Relaxed surfaces of Ge3Si13 (P1)

Miller indices refer to the conventional cell with roughly a = 6.7 Å, b = 10.3 Å, c = 10.3 Å, alpha = 81.8°, beta = 70.9°, gamma = 83.7°. A slab's termination, or an adsorbate's site, needn't be the most stable one. Unless it was free, the lattice is the bulk crystal's, which may come from another functional.

A (010) slab (24 Ge and 104 Si atoms), relaxed in r2SCAN with the first 76 atoms held:
128
Lattice="10.2555 0 0 4.3935 12.6887 0 0 0 34.1527" pbc="T T F"
Si 6.568 0.098 11.257
Si 8.764 6.442 11.257
Si 6.582 2.458 11.402
Si 8.779 8.802 11.402
Si 4.398 3.221 11.886
Si 6.595 9.565 11.886
Si 4.403 5.585 12.044
Si 6.6 11.929 12.044
Si 0.029 0.019 12.498
Si 2.226 6.364 12.498
Si 10.261 2.364 12.683
Si 12.458 8.708 12.683
Si 8.059 3.132 13.122
Si 10.256 9.477 13.122
Si 8.047 5.495 13.294
Si 10.244 11.839 13.294
Si 5.866 6.26 13.769
Si 8.063 12.604 13.769
Si 3.67 2.278 13.93
Si 5.867 8.622 13.93
Si 1.48 3.016 14.406
Si 3.677 9.361 14.406
Ge 11.708 5.408 14.546
Ge 13.905 11.753 14.546
Si 9.495 6.193 15.019
Si 11.692 12.537 15.019
Si 7.308 2.2 15.157
Si 9.505 8.544 15.157
Si 5.13 2.962 15.664
Si 7.327 9.306 15.664
Si 5.157 5.314 15.806
Si 7.354 11.658 15.806
Ge 2.963 6.094 16.339
Ge 5.16 12.438 16.339
Si 0.78 2.137 16.471
Si 2.977 8.482 16.471
Ge 8.807 2.894 16.899
Ge 11.003 9.238 16.899
Si 8.823 5.277 17.076
Si 11.02 11.622 17.076
Ge 6.605 6.018 17.584
Ge 8.802 12.362 17.584
Si 4.397 2.072 17.732
Si 6.594 8.417 17.732
Si 2.207 2.804 18.226
Si 4.404 9.149 18.226
Si 2.209 5.154 18.409
Si 4.406 11.499 18.409
Si 10.273 5.905 18.811
Si 12.47 12.25 18.811
Ge 8.055 1.942 19.022
Ge 10.252 8.286 19.022
Si 5.833 2.722 19.486
Si 8.03 9.066 19.486
Si 5.847 5.074 19.662
Si 8.044 11.418 19.662
Si 3.667 5.841 20.129
Si 5.864 12.185 20.129
Si 1.48 1.857 20.275
Si 3.677 8.202 20.275
Si 9.55 2.6 20.772
Si 11.747 8.944 20.772
Ge 9.519 4.99 20.89
Ge 11.716 11.334 20.89
Si 7.299 5.766 21.383
Si 9.495 12.11 21.383
Si 5.116 1.782 21.529
Si 7.313 8.126 21.529
Si 2.932 2.544 22.013
Si 5.129 8.889 22.013
Si 2.937 4.908 22.17
Si 5.134 11.253 22.17
Si 11.016 5.687 22.624
Si 13.212 12.032 22.624
Si 8.795 1.687 22.809
Si 10.992 8.031 22.809
Si 10.154 5.089 7.277
Si 8.195 9.106 7.341
Ge 6.725 0.164 7.497
Si 3.599 3.141 7.861
Ge 8.555 6.743 7.896
Si 5.812 2.266 8.188
Si 9.22 0.517 8.539
Ge 11.748 8.943 8.518
Si 6.27 9.859 8.52
Si 11.651 6.412 8.628
Si 5.538 12.093 8.631
Si 3.503 5.332 8.67
Ge 9.615 2.974 8.76
Si 9.47 9.703 9.301
Si 7.37 3.45 9.414
Si 9.616 12.102 9.426
Si 7.234 5.756 9.577
Si 2.957 0.226 9.95
Si 5.072 6.492 9.976
Si 2.953 2.596 10.123
Si 5.02 8.839 10.2
Si 13.06 9.571 10.532
Si 11.017 3.284 10.667
Ge 13.216 12.013 10.717
Ge 10.99 5.655 10.816
Si 6.59 2.446 23.2
Si 8.763 8.732 23.333
Si 6.583 4.781 23.377
Si 8.845 11.149 23.418
Si 4.411 5.54 23.911
Si 6.666 11.879 23.857
Si 4.319 7.921 24.034
Si 2.215 1.551 24.055
Si 10.33 2.341 24.513
Si 12.417 8.731 24.595
Ge 10.199 4.709 24.68
Ge 12.476 11.188 24.806
Si 10.14 11.949 25.24
Si 5.901 1.677 25.324
Si 3.8 2.724 25.299
Si 7.918 5.07 25.269
Si 6.058 8.776 25.293
Si 7.951 7.47 25.397
Ge 11.902 5.862 25.965
Si 6.287 10.951 25.996
Si 9.046 1.333 26.143
Si 3.847 4.876 26.148
Ge 9.542 8.846 26.454
Si 11.811 8.079 26.816
Si 8.641 10.951 26.849
Ge 14.032 11.732 26.805
Ge 7.386 2.985 26.855

A (001) slab (12 Ge and 52 Si atoms), relaxed in r2SCAN with the first 34 atoms held:
64
Lattice="6.7139 0 0 1.1189 10.193 0 0 0 32.712" pbc="T T F"
Si 2.242 5.621 11.288
Si 4.468 1.73 11.767
Si 5.597 3.803 11.911
Si 2.231 10.095 12.364
Si 2.232 1.974 12.513
Si 5.578 8.249 12.965
Si 5.592 0.134 13.106
Ge 2.223 6.415 13.54
Si 3.357 8.518 13.706
Si 5.616 4.54 14.152
Si 6.676 6.634 14.288
Si 2.209 2.689 14.758
Ge 3.364 4.772 14.939
Si 5.606 0.892 15.341
Si 6.715 2.963 15.521
Si 3.365 9.182 15.961
Ge 3.357 1.101 16.134
Ge 6.69 7.328 16.578
Ge 1.122 9.483 16.731
Si 3.347 5.51 17.219
Si 4.432 7.592 17.316
Si 6.709 3.666 17.788
Si 1.122 5.733 17.958
Si 3.351 1.86 18.415
Si 4.481 3.926 18.547
Si 6.707 0.02 19.018
Si 1.116 2.091 19.152
Ge 4.458 8.363 19.582
Si 4.479 0.28 19.749
Si 1.115 6.5 20.193
Si 2.195 8.601 20.355
Si 4.472 4.662 20.79
Si 5.597 6.727 20.915
Si 1.109 2.836 21.395
Ge 5.232 8.242 7.03
Ge 3.382 6.632 7.481
Si 0.802 6.747 7.655
Si 3.343 2.452 7.833
Si 6.66 4.641 8.08
Si 4.335 4.547 8.321
Si 1.225 2.836 8.836
Si 6.681 0.917 9.143
Si 4.543 9.082 9.308
Si 4.379 1.067 9.478
Ge 1.087 7.281 10.01
Si 2.297 9.365 10.089
Si 4.476 5.402 10.566
Si 5.533 7.512 10.751
Si 1.104 3.553 11.144
Si 2.244 4.914 21.546
Si 4.491 1.011 21.956
Si 5.594 3.093 22.154
Si 2.163 9.378 22.622
Si 2.265 1.218 22.676
Ge 5.695 7.442 23.242
Si 6.627 9.665 23.406
Si 3.349 7.582 23.519
Si 2.149 5.631 23.841
Si 5.756 3.921 24.407
Si 3.439 3.837 24.594
Si 2.579 1.726 24.969
Ge 6.768 6.044 25.034
Ge 6.659 1.811 25.186
Si 4.809 0.344 25.548

A (111) slab (12 Ge and 52 Si atoms), relaxed in r2SCAN with the first 24 atoms held:
64
Lattice="10.2564 0 0 -2.9318 11.252 0 0 0 24.7903" pbc="T T F"
Si 2.923 3.422 10.526
Si 6.584 9.058 10.476
Si 8.789 2.306 10.694
Si 2.195 7.889 10.7
Si -0.723 4.483 11.244
Si 2.904 10.082 11.201
Si 5.115 3.334 11.385
Ge -1.471 8.946 11.409
Si -0.769 11.177 11.938
Ge 5.86 5.537 11.955
Si 1.464 4.375 12.131
Ge 5.123 10.039 12.094
Si 8.803 0.997 12.659
Si 2.181 6.566 12.668
Ge 1.438 11.023 12.84
Si 8.084 5.426 12.857
Ge 5.132 2.026 13.384
Si -1.46 7.604 13.404
Si 0.729 0.867 13.554
Si 4.356 6.453 13.576
Si 1.453 3.055 14.094
Ge 5.125 8.657 14.111
Si 7.356 1.928 14.267
Si 0.728 7.508 14.279
Ge 2.827 8.353 7.033
Si 9.438 2.835 7.271
Si 4.764 2.933 7.827
Si 7.091 3.708 7.802
Si -1.725 8.674 7.756
Si 0.525 9.466 7.753
Ge 4.348 10.008 8.02
Si 0.63 4.418 8.073
Ge 7.465 6.195 8.233
Si 3.852 0.628 8.302
Si 3.021 4.589 8.471
Si 6.774 10.269 8.467
Si -0.06 1.341 8.998
Si 3.567 6.926 8.993
Si 5.931 0.265 9.334
Si -0.673 5.89 9.331
Si 6.61 2.466 9.816
Si 0.025 8.102 9.753
Si 2.195 1.256 9.918
Si 5.819 6.894 9.899
Si 8.083 4.097 14.872
Si 1.493 9.666 14.891
Si 3.57 2.832 14.999
Si 7.341 8.445 15.008
Si -2.253 10.663 15.428
Si 4.346 5.012 15.495
Si 0.082 4.011 15.811
Si 3.742 9.715 15.831
Si 7.169 0.806 16.343
Si 0.658 6.341 16.328
Si -0.179 10.384 16.432
Si 6.47 4.734 16.513
Ge 9.601 0.9 16.744
Si 3.047 6.563 16.688
Si 3.289 1.573 17.008
Si 6.879 7.147 17.001
Si -1.068 8.011 17.034
Si 0.951 2.44 17.445
Ge 4.487 8.186 17.681
Ge 5.774 2.348 17.914

A (010) slab (12 Ge and 52 Si atoms), relaxed in r2SCAN with the first 36 atoms held:
64
Lattice="6.7139 0 0 -3.3555 9.691 0 0 0 33.645" pbc="T T F"
Si 2.231 3.102 11.378
Si -0.004 2.333 11.536
Si 6.686 0.021 11.99
Si 1.123 8.923 12.175
Si 1.117 6.591 12.614
Si -1.111 5.807 12.787
Si -1.12 3.495 13.261
Si 3.361 2.723 13.422
Si 3.379 0.412 13.898
Ge -2.228 9.294 14.039
Si -2.245 6.946 14.512
Si 2.244 6.186 14.649
Si 2.236 3.878 15.156
Si 0.005 3.135 15.299
Ge -0.014 0.806 15.831
Si 4.439 0.038 15.963
Ge 1.098 7.375 16.391
Si -1.16 6.611 16.569
Ge -1.134 4.272 17.076
Si 3.317 3.477 17.225
Si 3.342 1.168 17.718
Si 1.12 0.401 17.901
Si -2.228 7.776 18.303
Ge 2.244 6.976 18.514
Si 2.233 4.621 18.979
Si 0.006 3.865 19.154
Si -0.005 1.554 19.622
Si 4.475 0.791 19.767
Si 1.133 8.174 20.265
Ge -1.116 7.362 20.382
Si -1.123 5.01 20.876
Si 3.356 4.252 21.021
Si 3.35 1.938 21.505
Si 1.115 1.169 21.662
Si -2.265 8.548 22.116
Si 2.242 7.759 22.302
Ge 4.386 6.192 6.963
Si 2.505 2.289 7.377
Si 2.647 4.657 7.702
Si 3.534 8.655 8.027
Si 0.458 1.387 8.137
Ge 1.335 8.129 8.685
Si -1.225 5.057 8.934
Si 1.022 5.797 8.881
Si 5.61 2.677 9.423
Si 3.342 1.981 9.591
Si -0.007 9.382 10.149
Ge -2.244 8.495 10.28
Si 4.471 6.133 10.765
Si 2.231 5.413 10.913
Si 2.257 5.435 22.734
Si 0.023 4.68 22.879
Si -0.019 2.363 23.339
Si 4.489 1.535 23.536
Si 1.177 8.93 24.082
Ge -1.116 8.168 24.261
Si 3.485 4.995 24.748
Si -0.997 5.725 24.722
Si 3.268 2.728 25.104
Si 1.012 2.339 25.479
Ge -2.72 9.54 25.654
Ge 1.828 6.14 25.993
Si 1.868 8.593 26.356
Si 0.141 4.553 26.527

A (021) slab (18 Ge and 78 Si atoms), relaxed in r2SCAN with the first 36 atoms held:
96
Lattice="6.7139 0 0 1.1217 20.8432 0 0 0 27.8113" pbc="T T F"
Ge 4.48 2.654 11.388
Ge 2.224 20.435 11.445
Si 2.231 8.174 11.741
Si 5.603 11.222 11.658
Ge 3.345 16.801 12.041
Si 6.675 19.812 11.961
Si 3.369 4.552 12.336
Si 6.71 7.579 12.253
Si 1.083 16.193 12.529
Si 4.469 13.056 12.612
Ge 1.121 3.899 12.833
Si 4.47 0.821 12.938
Si 2.244 12.458 13.102
Si 5.593 9.432 13.196
Si 2.243 0.246 13.458
Si 6.7 18.034 13.514
Si 3.361 8.835 13.712
Si 6.686 5.778 13.773
Ge 1.098 14.344 14.047
Si 4.479 17.452 14.047
Si 4.479 5.179 14.318
Si 1.114 2.083 14.407
Si 5.554 13.763 14.573
Si 2.236 10.688 14.666
Si 5.593 1.491 14.903
Si 3.353 19.296 14.99
Si 6.719 10.107 15.152
Si 3.379 7.047 15.251
Si 4.486 15.623 15.523
Si 1.119 18.7 15.488
Si 4.472 3.353 15.835
Ge 1.128 6.408 15.766
Ge 2.244 15.027 16.096
Ge 5.58 11.965 16.153
Si 2.244 2.752 16.366
Si 6.708 20.547 16.449
Ge 6.007 3.617 7.213
Si 3.329 16.124 7.408
Si 2.961 7.689 7.485
Si 6.548 13.701 7.5
Si 6.391 1.042 7.806
Si 5.564 15.864 7.768
Si 2.728 20.411 7.79
Si 3.871 3.895 8.221
Si 4.13 0.04 8.298
Si 2.35 18.084 8.429
Si 1.122 8.72 8.5
Ge 4.712 12.667 8.51
Si 5.341 8.573 8.631
Si 2.415 5.719 8.723
Si 3.182 14.387 9.009
Si 6.826 17.42 8.958
Si 6.827 4.977 9.182
Ge 3.229 1.953 9.376
Si 1.023 13.718 9.566
Si 4.473 10.55 9.666
Si 0.963 1.338 9.845
Si 5.585 19.195 9.927
Si 5.661 6.849 10.235
Si 2.186 10.013 10.163
Si 6.728 15.586 10.544
Si 3.385 18.582 10.474
Si 6.73 3.267 10.814
Si 3.409 6.316 10.8
Ge 4.469 14.874 11.037
Si 1.088 11.884 11.095
Si 3.338 11.329 16.677
Ge 6.716 8.302 16.778
Si 4.473 19.914 16.939
Si 1.092 16.941 17.028
Si 4.43 7.645 17.238
Si 1.074 4.582 17.304
Ge 5.526 16.372 17.579
Si 2.256 13.164 17.691
Si 5.573 3.994 17.839
Si 2.37 0.967 17.866
Si 3.372 9.525 18.192
Si 6.707 12.561 18.226
Si 0.121 0.443 18.358
Si 4.342 18.269 18.639
Ge 4.336 5.827 18.841
Si 1.186 8.985 18.825
Si 2.048 17.538 19.104
Si 5.871 14.589 19.178
Si 3.371 14.461 19.33
Si 5.857 2.275 19.412
Si 2.073 5.03 19.4
Si 7.316 19.392 19.518
Si 5.132 9.401 19.715
Si 0.742 6.938 19.834
Si 3.598 1.345 19.867
Si 6.879 10.845 19.901
Si 1.529 15.534 20.318
Ge 5.194 19.714 20.508
Ge 1.542 2.892 20.683
Ge 5.31 7.172 20.749

A (011) slab (12 Ge and 52 Si atoms), relaxed in r2SCAN with the first 32 atoms held:
64
Lattice="6.7139 0 0 -2.2366 13.2384 0 0 0 29.6365" pbc="T T F"
Si 2.196 10.587 11.543
Si 3.351 3.982 11.574
Si 2.235 6.05 11.796
Si 1.128 12.664 11.769
Si 0.002 5.675 12.49
Ge -1.115 12.31 12.517
Si 0.011 1.183 12.728
Si -1.122 7.746 12.723
Ge 4.476 0.75 13.424
Si 3.361 7.376 13.384
Si 3.328 2.84 13.634
Ge 2.222 9.469 13.659
Si 1.12 2.474 14.357
Si -0.041 9.07 14.363
Si 0.021 4.551 14.565
Si -1.125 11.149 14.617
Ge 4.483 4.138 15.274
Si 3.362 10.796 15.308
Ge 3.342 6.284 15.508
Si 2.233 12.85 15.542
Si 1.081 5.89 16.181
Si -0.002 12.473 16.215
Si 1.114 1.307 16.424
Si -0.017 7.961 16.447
Si 5.6 0.934 17.135
Si 4.476 7.606 17.152
Si 4.466 2.987 17.375
Si 3.35 9.665 17.377
Si 2.241 2.602 18.044
Si 1.116 9.285 18.055
Ge 1.095 4.701 18.257
Si -0.008 11.353 18.297
Si 6.259 2.427 7.183
Si 4.462 3.785 7.817
Si 1.955 3.634 7.946
Ge 0.491 11.612 8.259
Si 1.053 5.668 8.679
Si 5.426 5.676 8.814
Si 4.42 7.798 8.817
Si 5.8 0.914 8.974
Si -1.647 12.283 9.103
Si 3.473 0.392 9.628
Si 2.233 7.419 9.659
Si 0.962 9.494 9.879
Si 2.317 2.505 9.994
Si -1.158 8.805 10.626
Si 0.055 2.262 10.672
Si 5.614 4.35 10.868
Ge 4.429 10.881 10.873
Si 5.523 4.313 19.016
Si 4.5 10.913 18.975
Si 3.497 13.059 19.183
Si 4.272 6.406 19.25
Si 1.24 12.743 19.812
Si 2.556 1.607 20.129
Ge 2.098 5.895 20.233
Si 1.11 8.175 20.177
Ge -1.264 8.168 20.428
Ge 5.067 2.455 20.655
Si 0.297 0.838 20.977
Si 4.228 10.096 21.19
Si 0.59 11.324 21.504
Si 1.999 9.54 21.897
Ge -1.493 11.996 22.468

A (101) slab (12 Ge and 52 Si atoms), relaxed in r2SCAN with the first 24 atoms held:
64
Lattice="10.2564 0 0 -0.7334 10.228 0 0 0 26.1645" pbc="T T F"
Si 5.096 5.507 10.889
Si 3.646 9.796 10.965
Ge 0.727 2.246 11.249
Si 9.527 6.561 11.376
Si 5.102 3.304 11.711
Si 5.821 9.196 11.656
Si 1.458 5.985 12.05
Si 0.739 0.019 12.156
Ge 7.321 2.77 12.428
Si 5.85 7.012 12.542
Si 2.193 9.679 12.828
Si 1.429 3.802 12.934
Si 8.056 6.471 13.231
Ge 7.323 0.498 13.33
Ge 3.636 3.17 13.596
Si 2.19 7.492 13.714
Si 8.818 10.159 14.019
Si 8.07 4.289 14.13
Si 4.382 6.939 14.377
Si 3.647 0.951 14.497
Si -0.004 3.681 14.8
Si 8.8 7.971 14.902
Si 5.833 0.446 15.199
Ge 4.398 4.738 15.306
Ge 9.64 2.216 7.041
Ge 4.955 3.922 7.174
Si 9.503 6.752 7.692
Si 0.262 4.591 7.774
Si 4.809 9.259 8.044
Si 0.993 0.841 8.137
Si 6.695 7.819 8.065
Si 5.763 1.518 8.181
Si 2.603 4.394 8.444
Si 0.622 8.694 8.566
Si 8.065 1.438 8.82
Ge 6.366 5.475 8.85
Si 2.927 8.329 9.206
Si 2.327 2.273 9.433
Si 8.752 5.185 9.585
Ge 7.37 9.397 9.782
Si 4.471 1.703 10.127
Si 2.934 6.072 10.132
Si 8.784 2.93 10.5
Si 9.567 8.745 10.532
Si -0.008 1.464 15.614
Si 0.744 7.41 15.564
Si 6.604 4.102 16.05
Ge 5.087 8.454 16.066
Si 2.135 0.896 16.378
Si 0.726 5.207 16.488
Si 7.313 7.9 16.719
Si 6.445 1.879 17.026
Si 2.99 4.765 17.246
Si 1.422 8.86 17.317
Ge 8.889 1.484 17.638
Si 7.024 5.789 17.677
Si 2.652 2.522 18.072
Si 4.504 6.536 18.099
Si 3.72 8.817 18.072
Si 8.591 9.293 18.085
Si 0.242 3.301 18.441
Si 9.468 5.563 18.377
Ge 4.857 1.193 18.954
Si -0.063 7.943 19.009

A (10-1) slab (18 Ge and 78 Si atoms), relaxed in r2SCAN with the first 38 atoms held:
96
Lattice="10.2543 0 0 2.1987 13.8012 0 0 0 27.7808" pbc="T T F"
Si 8.789 11.097 11.193
Si 10.273 9.266 11.277
Ge 4.377 3.669 11.52
Ge 5.886 1.751 11.606
Si 2.199 9.997 11.802
Si 3.642 8.125 11.882
Si 8.1 2.511 12.113
Si 9.545 0.649 12.174
Si 5.82 8.884 12.385
Ge 7.281 6.98 12.457
Si 1.472 1.389 12.686
Si 5.121 13.329 12.76
Ge 9.548 7.735 12.978
Si 11.019 5.849 13.081
Si 5.098 0.255 13.293
Ge 8.799 12.187 13.334
Si 2.945 6.602 13.564
Si 4.392 4.741 13.663
Si 11.021 12.951 13.844
Si 2.214 11.093 13.897
Si 6.59 5.427 14.141
Si 8.075 3.596 14.205
Si 4.391 11.829 14.429
Si 5.841 9.97 14.474
Si 10.265 4.339 14.731
Si 1.473 2.48 14.789
Si 8.029 10.649 14.998
Si 9.493 8.819 15.108
Si 3.658 3.222 15.312
Si 5.116 1.358 15.375
Ge 11.715 9.566 15.594
Si 2.913 7.664 15.662
Si 7.323 2.077 15.848
Si 8.806 0.246 15.932
Ge 5.11 8.451 16.175
Ge 6.619 6.533 16.261
Si 0.733 0.978 16.457
Si 4.375 12.906 16.538
Ge 6.848 11.546 7.185
Si 0.955 4.751 7.336
Si 10.746 9.635 7.32
Si 5.087 4.418 7.525
Si 2.88 3.58 7.889
Si 4.2 8.511 7.977
Si 9.095 11.199 7.966
Ge 6.701 2.704 8.168
Ge 9.227 3.21 8.222
Si 2.531 10.028 8.419
Si 6.302 9.506 8.526
Si 10.387 1.215 8.741
Si 2.419 1.5 8.789
Si 6.152 13.443 8.86
Ge 7.888 7.784 9.012
Si 10.24 8.202 9.138
Si 1.352 6.238 9.174
Si 5.982 0.728 9.444
Si 9.616 12.708 9.601
Si 3.544 7.061 9.719
Si 5.029 5.199 9.77
Si 3.024 11.525 10.131
Si 11.803 13.335 10.109
Si 7.211 5.895 10.307
Si 8.738 4.073 10.464
Si 6.608 10.328 10.743
Si 5.226 12.232 10.668
Si 2.195 2.796 10.917
Ge 10.987 4.76 10.954
Si 10.263 5.459 16.807
Si 8.804 7.377 16.872
Si 6.515 13.746 17.04
Ge 7.92 11.791 17.115
Si 2.221 6.114 17.302
Si 3.73 4.249 17.441
Si 11.684 10.647 17.727
Ge 10.216 12.512 17.66
Si 5.893 5.01 17.995
Ge 7.466 3.159 18.059
Si 3.604 11.329 18.172
Si 4.99 9.454 18.364
Si 0.792 2.014 18.594
Si 9.72 4.012 18.569
Si 3.105 2.33 18.657
Si 8.672 8.739 18.978
Si 7.04 10.517 18.96
Si 4.643 0.71 19.3
Si 10.938 9.139 19.302
Si 8.47 0.222 19.44
Si 1.792 7.085 19.442
Si 4.217 7.493 19.527
Si 8.158 6.672 19.828
Si 6.756 1.699 19.868
Si 4.134 12.81 19.851
Si 5.883 5.921 20.165
Si 10.136 5.56 20.339
Ge 0.3 0.679 20.609
Ge 6.371 12.424 20.611

A (1-10) slab (12 Ge and 52 Si atoms), relaxed in r2SCAN with the first 25 atoms held:
64
Lattice="10.2555 0 0 -3.6627 12.3222 0 0 0 24.2346" pbc="T T F"
Si 4.363 4.366 10.15
Si 0.025 12.187 10.183
Si 4.378 11.046 10.444
Si 3.655 6.579 10.533
Si 7.313 0.947 10.833
Ge 8.067 5.455 10.79
Ge -2.197 12.124 11.089
Si 7.294 7.683 11.172
Si 1.473 6.533 11.432
Ge 0.714 2.089 11.516
Si 5.123 0.936 11.716
Si 0.756 8.747 11.814
Si 5.117 7.612 12.071
Si 4.391 3.143 12.164
Si 8.74 2.01 12.381
Si 4.387 9.821 12.467
Ge -1.465 8.711 12.733
Si 8.04 4.207 12.836
Si 2.212 3.125 13.079
Si -2.219 10.941 13.166
Si 2.207 9.768 13.364
Si 1.461 5.329 13.472
Si 5.85 4.178 13.714
Ge 1.45 12.013 13.772
Si 5.846 10.843 14.012
Si 7.314 5.855 7.317
Ge 0.857 0.008 7.361
Si 1.705 5.998 7.816
Si -0.603 6.736 7.867
Si 5.532 0.174 8.115
Si 3.239 1.011 8.069
Si 5.859 7.468 8.089
Si -0.841 9.074 8.065
Si 9.6 1.65 8.286
Si 3.455 7.751 8.425
Ge 2.771 3.542 8.479
Si 7.217 1.898 8.683
Si 2.756 10.195 8.877
Ge 6.618 4.314 9.083
Si 7.305 8.972 9.139
Si 0.609 3.257 9.452
Si 6.568 11.201 9.464
Si 0.605 9.893 9.777
Si 0.071 5.506 9.855
Si 5.093 6.391 14.168
Si -0.742 5.239 14.335
Ge 8.907 0.857 14.474
Si -1.413 7.443 14.745
Si -0.804 11.901 14.756
Si 2.17 1.827 15.11
Si 2.849 6.419 15.117
Si 6.73 0.539 15.402
Si 2.322 8.782 15.493
Si 6.741 7.157 15.722
Si 6.018 3.034 15.846
Ge -0.109 9.058 15.989
Si 3.608 3.34 16.143
Si 6.28 9.64 16.12
Si 3.994 10.497 16.088
Ge 0.081 1.665 16.383
Si -0.224 4.108 16.369
Si 7.702 4.841 16.427
Si 2.146 4.969 16.873
Ge -1.681 10.757 16.867

A (01-1) slab (18 Ge and 78 Si atoms), relaxed in r2SCAN with the first 40 atoms held:
96
Lattice="6.7139 0 0 2.2395 14.8449 0 0 0 32.5152" pbc="T T F"
Si 1.112 2.357 12.337
Si 6.71 6.042 12.32
Ge 5.574 9.821 12.306
Si 4.5 13.516 12.344
Si 2.242 0.686 13.572
Si 1.119 4.379 13.561
Ge 6.72 8.081 13.586
Si 5.56 11.834 13.599
Si 4.475 1.36 13.981
Si 3.353 5.033 13.972
Si 2.248 8.81 13.977
Ge 7.821 12.486 14.026
Si 4.484 3.374 15.211
Ge 3.36 7.089 15.216
Si 7.84 14.552 15.225
Si 2.241 10.777 15.263
Si 1.118 0.348 15.628
Si 6.712 4.065 15.62
Si 5.609 7.763 15.683
Si 4.462 11.463 15.653
Si 1.125 2.381 16.831
Si 6.718 6.07 16.89
Si 5.595 9.79 16.894
Si 4.438 13.488 16.867
Si 3.35 3.031 17.25
Si 2.211 6.774 17.293
Si 7.829 10.447 17.308
Ge 6.7 14.171 17.301
Si 4.435 1.382 18.525
Ge 3.367 5.07 18.506
Si 2.235 8.774 18.538
Si 7.841 12.456 18.543
Ge 6.693 2.062 18.917
Si 4.471 9.444 18.947
Si 3.354 13.128 18.93
Si 5.619 5.757 18.955
Ge 1.125 0.322 20.197
Si 6.678 4.075 20.209
Si 5.6 7.772 20.183
Si 4.477 11.465 20.171
Ge 3.445 0.405 6.835
Ge 4.608 5.501 7.018
Si 1.291 7.771 7.017
Si 2.27 12.901 7.162
Si 6.756 13.127 7.531
Si 2.33 5.708 7.578
Si 5.248 1.554 7.838
Si 3.057 8.954 7.831
Si 3.221 11.197 8.525
Ge 0.135 0.011 8.593
Si 5.466 3.783 8.55
Si 4.567 7.387 8.582
Si 2.383 0.689 9.04
Si 1.032 4.366 9.006
Si 6.761 8.074 9.017
Si 5.494 11.798 8.974
Si 2.239 2.72 10.247
Si 6.702 10.141 10.177
Si 1.08 6.391 10.289
Si 5.608 13.82 10.3
Si 2.202 10.805 10.628
Si 4.463 3.398 10.676
Ge 3.353 7.091 10.688
Si 7.824 14.551 10.675
Si 5.58 1.708 11.917
Si 4.487 5.382 11.939
Si 3.306 9.154 11.906
Ge 2.249 12.839 11.892
Si 3.375 1.033 20.599
Ge 2.224 4.713 20.64
Si 7.841 8.434 20.604
Si 6.71 12.103 20.578
Si 7.835 10.451 21.831
Ge 6.722 14.14 21.847
Si 3.344 2.998 21.888
Si 2.267 6.774 21.851
Si 5.573 3.712 22.232
Si 3.362 11.152 22.2
Si 4.488 7.431 22.282
Si 2.248 14.834 22.327
Si 6.633 2.039 23.499
Si 5.643 5.746 23.515
Si 4.419 9.482 23.471
Si 3.423 13.161 23.523
Si 2.113 2.724 23.932
Si 6.638 10.17 23.894
Ge 1.238 6.349 24.012
Si 5.687 13.753 24.007
Si 3.628 1.156 24.668
Si 1.445 8.63 24.695
Si 4.389 4.389 24.946
Si 2.137 11.834 24.967
Si 2.167 4.583 25.397
Si 5.404 2.311 25.512
Ge 6.569 12.026 25.509
Ge 3.28 9.761 25.645
